Relaxed structures from a DFT study of these cases:
- rutile TiO2 with 3 Sn for Ti in 8 formula units; one quasi-random cell, stress-free
- anatase TiO2 with 3 Sn for Ti in 8 formula units; one quasi-random cell, stress-free
- α-PbO2-type TiO2 with 3 Sn for Ti in 8 formula units; one quasi-random cell, stress-free
- brookite TiO2 with 3 Sn for Ti in 8 formula units; one quasi-random cell, stress-free
- rutile SnO2; stress-free

They can include metastable forms, forms that only their symmetry keeps from distorting, and reference structures, such as a clean host or a free molecule. Many lattices were held, and may come from another functional. Learned potentials proposed many of the starting structures, and made any amorphous part.

A crystal, started in the rutile structure (Sn3Ti5O16), relaxed in PBEsol with the lattice free:
{"group": "C2", "cell": {"a": 13.835, "b": 6.626, "c": 6.592, "beta": 118.44}, "sites": [["O", "4c", 0, 0.8789, 0.6865], ["O", "4c", 0.0001, 0.3807, 0.2047], ["O", "4c", 0.1249, 0.1894, 0.6249], ["O", "4c", 0.1254, 0.5727, 0.6258], ["O", "4c", 0.1311, 0.6883, 0.1307], ["O", "4c", 0.1316, 0.074, 0.1313], ["O", "4c", 0.2403, 0.8805, 0.9401], ["O", "4c", 0.241, 0.8807, 0.5407], ["Sn", "2a", 0, 0.8829, 0], ["Sn", "4c", 0.1289, 0.3811, 0.1282], ["Ti", "2b", 0, 0.3577, 0.5], ["Ti", "4c", 0.1231, 0.86, 0.6307], ["Ti", "4c", 0.2444, 0.378, 0.7379]]}

A crystal, started in the rutile structure (Sn3Ti5O16), relaxed in r2SCAN+rVV10 with the lattice free:
{"group": "Imm2", "cell": {"a": 6.569, "b": 12.18, "c": 6.6}, "sites": [["O", "4c", 0.1872, 0, 0.9987], ["O", "4c", 0.2039, 0.5, 0.9972], ["O", "4d", 0, 0.1248, 0.6895], ["O", "4d", 0, 0.1254, 0.3046], ["O", "4d", 0, 0.3691, 0.3035], ["O", "4d", 0, 0.3695, 0.6903], ["O", "8e", 0.2001, 0.2413, 0.9973], ["Sn", "2b", 0, 0.5, 0.4955], ["Sn", "4d", 0, 0.3713, 0.9969], ["Ti", "2a", 0, 0, 0.518], ["Ti", "4d", 0, 0.1231, 0.0149], ["Ti", "4d", 0, 0.2451, 0.4995]]}

A crystal, started in the rutile structure (Sn3Ti5O16), relaxed in LDA with the lattice free:
{"group": "Imm2", "cell": {"a": 6.535, "b": 12.08, "c": 6.553}, "sites": [["O", "4c", 0.1869, 0, 0.9985], ["O", "4c", 0.2047, 0.5, 0.9979], ["O", "4d", 0, 0.1247, 0.3054], ["O", "4d", 0, 0.1248, 0.6908], ["O", "4d", 0, 0.3683, 0.3042], ["O", "4d", 0, 0.3688, 0.6903], ["O", "8e", 0.2007, 0.2404, 0.9977], ["Sn", "2b", 0, 0.5, 0.496], ["Sn", "4d", 0, 0.3709, 0.9971], ["Ti", "2a", 0, 0, 0.5156], ["Ti", "4d", 0, 0.1231, 0.0122], ["Ti", "4d", 0, 0.2438, 0.4992]]}

A crystal, started in the columbite structure (16 O, 3 Sn and 5 Ti atoms), relaxed in PBEsol with the lattice free:
24
Lattice="-0.0037 0.0015 4.9949 4.6484 5.6345 -0.0017 -4.622 5.6126 0.005" pbc="T T T"
O 3.582 4.949 0.362
O -1.037 5.043 0.442
O -1.25 7.771 0.408
O -1.191 2.123 0.453
Sn -2.345 3.752 1.236
Ti 2.366 3.824 1.239
Ti -0.092 6.637 1.248
Ti 0.09 0.965 1.288
O 1.142 4.948 2.048
O 1.212 7.754 2.037
O 1.276 2.135 2.142
O -3.633 5.012 2.128
O -1.233 3.384 2.905
O 3.644 6.206 2.861
O -1.07 6.297 2.872
O -1.238 9.08 2.889
Sn 2.333 7.453 3.747
Ti -0.084 10.258 3.712
Sn 0.048 4.68 3.752
Ti -2.372 7.436 3.786
O 1.217 9.101 4.516
O 1.347 3.384 4.637
O -3.543 6.279 4.638
O 1.038 6.239 4.674

A crystal, started in the columbite structure (16 O, 3 Sn and 5 Ti atoms), loosely relaxed in r2SCAN+rVV10 with the lattice free:
24
Lattice="-0.005 0.0013 4.9966 4.6342 5.62 -0.0032 -4.6121 5.6017 0.0061" pbc="T T T"
O -1.192 2.124 0.45
O 3.57 4.941 0.365
O -1.04 5.025 0.438
O -1.243 7.754 0.406
Sn -2.34 3.741 1.239
Ti 2.353 3.812 1.24
Ti -0.087 6.615 1.246
Ti 0.081 0.959 1.285
O 1.207 7.738 2.041
O 1.266 2.134 2.139
O 1.133 4.94 2.053
O -3.617 4.999 2.133
O -1.235 3.382 2.909
O 3.623 6.194 2.86
O -1.07 6.277 2.876
O -1.237 9.057 2.892
Sn 2.323 7.44 3.747
Ti -0.079 10.238 3.714
Sn 0.042 4.67 3.754
Ti -2.364 7.422 3.784
O 1.211 9.076 4.523
O 1.332 3.379 4.638
O -3.538 6.261 4.636
O 1.038 6.224 4.669

A crystal, started in the columbite structure (16 O, 3 Sn and 5 Ti atoms), loosely relaxed in LDA with the lattice free:
24
Lattice="-0.0046 0.001 4.9579 4.6055 5.5731 -0.0031 -4.5919 5.5618 0.0054" pbc="T T T"
O -1.185 2.107 0.449
O 3.551 4.903 0.365
O -1.037 4.996 0.437
O -1.25 7.7 0.403
Sn -2.333 3.719 1.228
Ti 2.339 3.773 1.238
Ti -0.098 6.568 1.239
Ti 0.082 0.949 1.268
O 1.123 4.905 2.03
O 1.193 7.677 2.022
O 1.266 2.121 2.12
O -3.609 4.968 2.116
O 3.606 6.137 2.836
O -1.227 3.349 2.882
O -1.071 6.23 2.851
O -1.243 8.984 2.875
Sn 0.043 4.629 3.725
Sn 2.307 7.372 3.717
Ti -0.085 10.165 3.692
Ti -2.352 7.371 3.751
O 1.196 9.005 4.48
O 1.329 3.346 4.604
O -3.528 6.211 4.597
O 1.022 6.175 4.641

A crystal, started in the brookite structure (16 O, 3 Sn and 5 Ti atoms), relaxed in PBEsol with the lattice free:
24
Lattice="-0.0097 0.0219 5.2763 -0.01 5.5521 0.0233 -9.3687 0.0168 0.0173" pbc="T T T"
O -7.18 2.184 0.173
O -6.797 4.95 0.198
Ti -3.577 2.294 0.736
Sn -1.188 5.03 0.743
O -9.122 0.905 0.929
O -4.806 3.627 0.974
O -4.643 0.824 1.654
O -9.376 3.587 1.711
Ti -8.086 2.205 1.844
Ti -5.947 4.996 1.878
O -2.55 2.153 2.402
O -2.148 4.907 2.52
O -7.173 0.617 2.81
O -6.805 3.394 2.825
Sn -3.495 0.601 3.375
Sn -1.17 3.311 3.401
O -9.155 1.881 3.564
O -4.86 4.684 3.592
O -4.634 2.009 4.404
O -9.37 4.77 4.374
Ti -8.087 0.641 4.501
Ti -5.909 3.422 4.509
O -2.521 0.781 5.134
O -2.236 3.459 5.147

A crystal, started in the brookite structure (16 O, 3 Sn and 5 Ti atoms), loosely relaxed in r2SCAN+rVV10 with the lattice free:
24
Lattice="-0.0086 0.0204 5.2691 -0.0082 5.544 0.0217 -9.3478 0.0138 0.0153" pbc="T T T"
O -7.159 2.175 0.172
O -6.788 4.937 0.197
Ti -3.56 2.285 0.735
Sn -1.185 5.021 0.742
O -9.114 0.904 0.929
O -4.786 3.624 0.968
O -4.626 0.827 1.65
O -0.009 3.574 1.689
Ti -8.072 2.203 1.841
Ti -5.928 4.99 1.876
O -2.535 2.146 2.402
O -2.145 4.899 2.514
O -7.151 0.62 2.805
O -6.796 3.392 2.818
Sn -3.485 0.598 3.369
Sn -1.168 3.308 3.394
O -9.146 1.873 3.56
O -4.84 4.675 3.586
O -4.62 1.999 4.386
O -9.352 4.753 4.361
Ti -8.073 0.63 4.494
Ti -5.892 3.407 4.501
O -2.506 0.77 5.121
O -2.225 3.453 5.137

A crystal, started in the brookite structure (16 O, 3 Sn and 5 Ti atoms), loosely relaxed in LDA with the lattice free:
24
Lattice="-0.0089 0.0229 5.2326 -0.01 5.5034 0.0243 -9.2984 0.0169 0.0159" pbc="T T T"
O -7.125 2.165 0.165
O -6.749 4.908 0.19
Ti -3.548 2.272 0.734
Sn -1.178 4.99 0.743
O -9.053 0.9 0.917
O -4.776 3.599 0.961
O -4.606 0.822 1.635
O -9.306 3.561 1.695
Ti -8.023 2.19 1.834
Ti -5.902 4.952 1.865
O -2.529 2.135 2.384
O -2.133 4.865 2.507
O -7.118 0.616 2.78
O -6.754 3.366 2.795
Sn -3.471 0.594 3.35
Sn -1.161 3.28 3.379
O -9.085 1.863 3.53
O -4.826 4.642 3.558
O -9.298 4.726 4.335
O -4.6 1.989 4.364
Ti -8.02 0.629 4.466
Ti -5.867 3.385 4.478
O -2.497 0.781 5.094
O -2.223 3.434 5.109
